Relaxed structures: Fm-3m SrO(100) on P42/nmc Zn3P2(001)

5 cells of SrO(100) on 1 of Zn3P2(001), with [031] along [100]; the film is strained by −1.8% and −1.8% in the plane and +1.2% along its normal. The learned potential PET-MAD placed the film on the substrate, for up to three pairs of terminations. DFT then relaxed up to 6 Å on each side of the interface, with the rest of the substrate held and the rest of the film rigid, and the same atoms of each slab alone.

The interface (35 O, 32 P, 35 Sr and 48 Zn atoms), relaxed in r2SCAN+rVV10:
150
Lattice="7.9961 0 0 0 7.9961 0 0 0 56" pbc="T T F"
Zn 3.955 2.055 7.106
Zn 3.955 5.951 7.112
P 4.019 0.007 7.75
P 3.979 4.002 8.021
Zn 2.386 0.01 9.445
Zn 5.632 7.995 9.455
Zn 5.621 3.991 9.737
Zn 2.355 3.998 9.751
P 1.954 1.931 10.631
P 6.042 1.932 10.63
P 1.967 6.073 10.622
P 6.049 6.056 10.62
Zn 3.997 2.2 11.866
Zn -0.001 2.267 11.899
Zn 0.009 5.717 11.884
Zn 4.007 5.79 11.859
Zn 1.973 7.982 12.335
Zn 6.023 7.983 12.335
P 3.998 0 13.403
P 3.998 3.998 13.418
P 0 0 13.494
P 0 3.998 13.509
Zn 2.025 3.998 14.626
Zn 5.971 3.998 14.626
Zn 3.998 1.739 14.975
Zn 3.998 6.257 14.975
Zn 0 1.738 15.076
Zn 0 6.259 15.076
P 2.03 2.03 16.282
P 5.967 2.03 16.282
P 2.03 5.967 16.282
P 5.967 5.967 16.282
Zn 1.738 0 17.489
Zn 6.259 0 17.489
Zn 1.739 3.998 17.59
Zn 6.257 3.998 17.59
Zn 3.998 2.025 17.939
Zn 3.998 5.971 17.939
P 0 0 19.071
P 3.998 0 19.056
P 3.998 3.998 19.147
P 0 3.998 19.162
Zn 0 1.973 20.28
Zn 0 6.023 20.28
Zn 2.259 0 20.628
Zn 5.737 0 20.628
Zn 2.261 3.998 20.729
Zn 5.736 3.998 20.729
P 1.969 1.969 21.936
P 6.028 1.969 21.936
P 1.969 6.028 21.936
P 6.028 6.028 21.936
Zn 3.998 2.261 23.142
Zn 3.998 5.736 23.142
Zn 0 2.259 23.243
Zn 0 5.737 23.243
Zn 1.973 0 23.592
Zn 6.023 0 23.592
P 3.998 0 24.709
P 4 3.998 24.707
P 0 0 24.821
P 0.001 3.998 24.792
Zn 2.027 3.99 25.878
Zn 5.972 4 25.879
Zn 4.035 1.727 26.32
Zn 3.97 6.265 26.316
Zn 0.009 1.804 26.383
Zn 7.994 6.19 26.382
P 2.085 2.047 27.579
P 5.959 2.066 27.625
P 2.047 5.931 27.62
P 5.92 5.948 27.581
Zn 1.56 0.012 28.48
Zn 6.445 7.983 28.481
Zn 1.61 3.958 28.752
Zn 6.402 4.04 28.756
P 0.006 7.993 30.254
P 0.01 3.999 30.448
Zn 7.61 1.929 31.299
Zn 0.446 6.066 31.293
Sr 1.742 0.796 33.214
O 0.852 6.352 33.246
Sr 6.339 7.203 33.217
O 7.234 1.646 33.258
Sr 4.803 2.453 33.276
Sr 3.282 5.545 33.267
O 4.04 0.001 33.42
O 2.465 3.181 33.502
Sr 0.044 3.999 33.478
O 5.618 4.818 33.503
Sr 4.042 0 35.889
O 1.625 0.781 35.851
Sr 7.241 1.589 35.895
O 4.867 2.392 35.874
Sr 2.46 3.185 35.931
Sr 5.624 4.814 35.931
O 3.217 5.606 35.874
Sr 0.845 6.409 35.893
O 6.46 7.217 35.852
O 0.045 4 35.962
O 4.043 0.001 38.499
Sr 1.644 0.801 38.499
O 7.241 1.6 38.499
Sr 4.842 2.4 38.499
O 2.443 3.2 38.499
Sr 0.045 3.999 38.499
O 5.642 4.799 38.499
Sr 3.243 5.598 38.499
O 0.844 6.398 38.499
Sr 6.442 7.198 38.499
Sr 4.043 0.001 41.104
O 1.644 0.801 41.104
Sr 7.241 1.6 41.104
O 4.842 2.4 41.104
Sr 2.443 3.2 41.104
O 0.045 3.999 41.104
Sr 5.642 4.799 41.104
O 3.243 5.598 41.104
Sr 0.844 6.398 41.104
O 6.442 7.198 41.104
O 4.043 0.001 43.708
Sr 1.644 0.801 43.708
O 7.241 1.6 43.708
Sr 4.842 2.4 43.708
O 2.443 3.2 43.708
Sr 0.045 3.999 43.708
O 5.642 4.799 43.708
Sr 3.243 5.598 43.708
O 0.844 6.398 43.708
Sr 6.442 7.198 43.708
Sr 4.042 0.001 46.312
O 1.642 0.801 46.308
Sr 7.241 1.6 46.312
O 4.841 2.4 46.308
Sr 2.443 3.199 46.312
O 0.043 3.999 46.308
Sr 5.641 4.798 46.312
O 3.241 5.598 46.308
Sr 0.844 6.398 46.312
O 6.44 7.197 46.308
O 7.24 1.595 48.814
O 2.442 3.195 48.814
O 5.641 4.794 48.814
O 0.843 6.393 48.814
O 4.042 7.992 48.814
Sr 1.643 0.798 48.893
Sr 4.841 2.397 48.893
Sr 0.044 3.997 48.893
Sr 3.242 5.596 48.893
Sr 6.441 7.195 48.893

The strained slab of Fm-3m SrO(100) alone (35 O and 35 Sr atoms), relaxed in r2SCAN+rVV10:
70
Lattice="7.9961 0 0 0 7.9961 0 0 0 28.8" pbc="T T F"
Sr 1.657 0.802 6.63
Sr 4.856 2.402 6.63
Sr 0.058 4.001 6.63
Sr 3.256 5.6 6.63
Sr 6.455 7.199 6.63
O 4.056 0.002 6.693
O 7.254 1.601 6.693
O 2.457 3.2 6.693
O 5.655 4.8 6.693
O 0.858 6.399 6.693
Sr 4.056 0.003 9.203
O 1.657 0.803 9.176
Sr 7.255 1.603 9.203
O 4.856 2.402 9.176
Sr 2.457 3.202 9.203
O 0.058 4.001 9.176
Sr 5.655 4.801 9.203
O 3.256 5.601 9.176
Sr 0.858 6.4 9.203
O 6.455 7.2 9.176
O 4.057 0.004 11.795
Sr 1.658 0.804 11.795
O 7.255 1.604 11.795
Sr 4.856 2.403 11.795
O 2.458 3.203 11.795
Sr 0.059 4.002 11.795
O 5.656 4.802 11.795
Sr 3.257 5.602 11.795
O 0.858 6.401 11.795
Sr 6.456 7.201 11.795
Sr 4.057 0.004 14.4
O 1.658 0.804 14.4
Sr 7.255 1.604 14.4
O 4.856 2.403 14.4
Sr 2.458 3.203 14.4
O 0.059 4.002 14.4
Sr 5.656 4.802 14.4
O 3.257 5.602 14.4
Sr 0.858 6.401 14.4
O 6.456 7.201 14.4
O 4.057 0.004 17.005
Sr 1.658 0.804 17.005
O 7.255 1.604 17.005
Sr 4.856 2.403 17.005
O 2.458 3.203 17.005
Sr 0.059 4.002 17.005
O 5.656 4.802 17.005
Sr 3.257 5.602 17.005
O 0.858 6.401 17.005
Sr 6.456 7.201 17.005
Sr 4.056 0.004 19.608
O 1.656 0.804 19.604
Sr 7.255 1.603 19.608
O 4.855 2.403 19.604
Sr 2.457 3.203 19.608
O 0.057 4.002 19.604
Sr 5.655 4.802 19.608
O 3.256 5.602 19.604
Sr 0.858 6.401 19.608
O 6.454 7.201 19.604
O 4.056 -0.001 22.11
O 7.254 1.598 22.11
O 2.456 3.198 22.11
O 5.655 4.797 22.11
O 0.857 6.396 22.11
Sr 1.657 0.801 22.189
Sr 4.855 2.401 22.189
Sr 0.058 4 22.189
Sr 3.256 5.599 22.189
Sr 6.455 7.198 22.189

The interface (35 O, 32 P, 35 Sr and 48 Zn atoms), relaxed in r2SCAN+rVV10:
150
Lattice="7.9961 0 0 0 7.9961 0 0 0 56" pbc="T T F"
P 7.993 0.004 7.318
P 7.992 4 7.453
Zn 7.965 1.978 8.448
Zn 7.981 6.024 8.448
Zn 1.621 0.005 9.092
Zn 6.363 0.002 9.099
Zn 1.565 3.997 9.296
Zn 6.416 4 9.301
P 2.014 1.952 10.347
P 2.012 6.046 10.341
P 5.978 1.953 10.352
P 5.979 6.045 10.351
Zn 0.001 2.228 11.647
Zn 3.992 2.251 11.577
Zn 3.991 5.737 11.568
Zn 0.004 5.765 11.646
Zn 1.975 7.991 12.014
Zn 6.022 7.989 12.015
P 3.998 0 13.116
P 3.998 3.998 13.13
P 0 0 13.207
P 0 3.998 13.221
Zn 2.025 3.998 14.339
Zn 5.971 3.998 14.339
Zn 3.998 1.739 14.688
Zn 3.998 6.257 14.688
Zn 0 1.738 14.788
Zn 0 6.259 14.788
P 2.03 2.03 15.995
P 5.967 2.03 15.995
P 2.03 5.967 15.995
P 5.967 5.967 15.995
Zn 1.738 0 17.201
Zn 6.259 0 17.201
Zn 1.739 3.998 17.302
Zn 6.257 3.998 17.302
Zn 3.998 2.025 17.651
Zn 3.998 5.971 17.651
P 0 0 18.783
P 3.998 0 18.769
P 0 3.998 18.874
P 3.998 3.998 18.86
Zn 0 1.973 19.992
Zn 0 6.023 19.992
Zn 2.259 0 20.341
Zn 5.737 0 20.341
Zn 2.261 3.998 20.441
Zn 5.736 3.998 20.441
P 1.969 1.969 21.648
P 6.028 1.969 21.648
P 1.969 6.028 21.648
P 6.028 6.028 21.648
Zn 3.998 2.261 22.854
Zn 3.998 5.736 22.854
Zn 0 2.259 22.955
Zn 0 5.737 22.955
Zn 1.973 0 23.304
Zn 6.023 0 23.304
P 3.998 0 24.422
P 4.009 3.974 24.439
P 7.992 0.063 24.512
P 7.994 3.978 24.493
Zn 2.012 3.914 25.58
Zn 5.991 3.856 25.608
Zn 3.978 6.186 25.978
Zn 7.884 6.201 25.956
Zn 4.018 1.724 26.067
Zn 7.995 1.686 26.222
P 1.877 5.966 27.131
P 5.979 5.934 27.264
P 6.005 2.043 27.397
P 2.013 2.055 27.4
Zn 2.466 7.874 28.188
Zn 5.494 7.941 28.244
Zn 2.436 4.194 28.42
Zn 5.5 4.04 28.478
Zn 3.167 2.016 29.899
P 3.952 7.926 30.001
P 3.941 4.096 30.213
Zn 3.433 6.084 31.172
Sr 4.146 0.58 33.135
Sr 7.29 2.09 33.145
Sr 2.491 3.62 33.149
O 3.257 6.105 33.062
Sr 5.779 5.229 33.153
Sr 0.825 6.932 33.164
O 1.69 1.29 33.265
O 0.122 4.49 33.261
O 6.489 7.675 33.295
O 4.932 2.896 33.374
O 4.088 0.469 35.741
O 7.309 2.09 35.736
O 2.502 3.709 35.728
O 5.686 5.297 35.715
Sr 3.301 6.09 35.732
O 0.915 6.883 35.704
Sr 1.702 1.292 35.753
Sr 4.902 2.889 35.783
Sr 0.105 4.484 35.752
Sr 6.489 7.693 35.758
Sr 4.099 0.491 38.345
O 1.701 1.291 38.345
Sr 7.298 2.091 38.345
O 4.899 2.89 38.345
Sr 2.5 3.69 38.345
O 0.101 4.489 38.345
Sr 5.699 5.289 38.345
O 3.3 6.089 38.345
Sr 0.901 6.888 38.345
O 6.498 7.688 38.345
O 4.099 0.491 40.95
Sr 1.701 1.291 40.95
O 7.298 2.091 40.95
Sr 4.899 2.89 40.95
O 2.5 3.69 40.95
Sr 0.101 4.489 40.95
O 5.699 5.289 40.95
Sr 3.3 6.089 40.95
O 0.901 6.888 40.95
Sr 6.498 7.688 40.95
Sr 4.099 0.491 43.554
O 1.701 1.291 43.554
Sr 7.298 2.091 43.554
O 4.899 2.89 43.554
Sr 2.5 3.69 43.554
O 0.101 4.489 43.554
Sr 5.699 5.289 43.554
O 3.3 6.089 43.554
Sr 0.901 6.888 43.554
O 6.498 7.688 43.554
O 4.098 0.491 46.153
Sr 1.7 1.291 46.158
O 7.296 2.091 46.153
Sr 4.899 2.89 46.158
O 2.499 3.69 46.153
Sr 0.101 4.489 46.158
O 5.697 5.289 46.153
Sr 3.299 6.088 46.158
O 0.899 6.888 46.153
Sr 6.498 7.688 46.158
Sr 4.098 0.489 48.739
O 1.699 1.286 48.659
Sr 7.297 2.088 48.739
O 4.898 2.885 48.659
Sr 2.499 3.687 48.739
O 0.1 4.484 48.659
Sr 5.698 5.286 48.739
O 3.299 6.084 48.659
Sr 0.9 6.886 48.739
O 6.497 7.683 48.659
